Relaxed structures from a DFT study of the aqueous oxidation of the Ge-H bond of Ge(GeH3)2(OH)-H (a cluster model of germanium) by HO2⁻; 3 further explicit waters, one-step oxidation

They can include metastable forms and fragments. Learned potentials proposed many of the starting structures.

The reactants' complex (3 Ge, 15 H and 6 O atoms, charge -1, singlet), relaxed in B3LYP-D4 in a continuum of water:
24
pbc="F F F"
O -0.884 -0.664 -0.327
Ge 0.516 -0.382 -1.404
Ge 2.58 -0.457 -0.092
Ge 0.246 1.756 -2.564
H 0.55 -1.521 -2.467
O -1.671 1.434 0.863
O -0.428 1.999 1.344
O -3.019 -1.594 -1.532
O -0.239 -1.934 1.835
O 0.155 0.269 3.341
H -1.353 0.587 0.35
H 2.738 -1.814 0.635
H 3.824 -0.262 -0.989
H 2.6 0.65 0.983
H 0.425 2.954 -1.607
H 1.283 1.907 -3.7
H -1.161 1.868 -3.196
H -0.212 1.417 2.124
H -2.193 -1.224 -1.082
H -3.387 -0.844 -2.022
H 0.615 -2.358 1.659
H -0.486 -1.47 0.959
H 0.016 -0.584 2.845
H -0.514 0.265 4.042

The products' complex (3 Ge, 15 H and 6 O atoms, charge -1, singlet), relaxed in B3LYP-D4 in a continuum of water:
24
pbc="F F F"
O -0.895 -0.311 -0.553
Ge 0.171 0.754 0.363
Ge 1.809 1.868 -1.078
Ge -1.097 2.153 1.927
H 0.79 -0.75 2.118
O 1.284 -0.331 1.395
O -3.455 -0.005 -0.003
O 0.49 -1.453 -2.46
O -0.918 -2.813 0.418
O 2.058 -2.415 -0.32
H -0.076 -0.972 -1.769
H 1.107 2.452 -2.322
H 2.886 0.868 -1.551
H 2.512 3.022 -0.334
H -0.146 2.933 2.859
H -2.028 1.28 2.798
H -1.966 3.171 1.159
H -2.472 -0.112 -0.202
H -3.494 0.139 0.953
H 0.914 -0.749 -2.971
H -0.949 -1.869 0.085
H 0.019 -3.044 0.301
H 1.599 -2.119 -1.138
H 1.857 -1.698 0.324
